Relaxed surfaces of SnSiGe2 (I-42d)

Miller indices refer to the conventional cell with roughly a = 5.8 Å, c = 11.6 Å. A slab's termination, or an adsorbate's site, needn't be the most stable one. Unless it was free, the lattice is the bulk crystal's, which may come from another functional.

A (116) slab (24 Ge, 12 Si and 12 Sn atoms), relaxed in r2SCAN with the first 16 atoms held:
48
Lattice="8.2542 0 0 0 13.6673 0 0 0 23.5146" pbc="T T F"
Sn 0 4.902 10.635
Si 4.127 4.902 10.635
Sn 2.064 11.736 10.635
Si 6.191 11.736 10.635
Ge 1.924 0.677 11.014
Ge 0.139 7.51 11.014
Ge 6.33 0.425 11.131
Ge 3.988 7.258 11.131
Si 0 1.163 12.383
Sn 4.127 1.163 12.383
Si 2.064 7.997 12.383
Sn 6.191 7.997 12.383
Ge 4.266 3.771 12.761
Ge 6.052 10.605 12.761
Ge 8.115 3.519 12.879
Ge 2.203 10.353 12.879
Sn 1.334 5.327 6.978
Sn 0.73 12.161 6.978
Ge 3.923 1.249 7.289
Ge 6.395 8.082 7.289
Si 7.1 5.899 7.853
Si 3.218 12.733 7.853
Ge 0.217 0.862 8.007
Ge 1.846 7.696 8.007
Sn 6.099 1.694 8.789
Sn 4.218 8.527 8.789
Si 2.188 1.858 8.889
Si 8.129 8.692 8.889
Ge 6.022 4.329 9.23
Ge 4.296 11.162 9.23
Ge 2.184 4.221 9.349
Ge 8.134 11.054 9.349
Si 6.137 4.054 14.199
Sn 2.068 4.21 14.215
Si 4.181 10.888 14.199
Sn 8.249 11.044 14.215
Ge 0.232 0.055 14.536
Ge 1.831 6.888 14.536
Ge 6.175 6.438 14.647
Ge 4.143 13.271 14.647
Si 2.345 0.985 15.283
Si 7.973 7.818 15.283
Sn 6.202 1.055 15.517
Sn 4.115 7.888 15.517
Ge 2.838 2.957 16.452
Ge 5.426 3.337 16.499
Ge 7.48 9.791 16.452
Ge 4.891 10.171 16.499
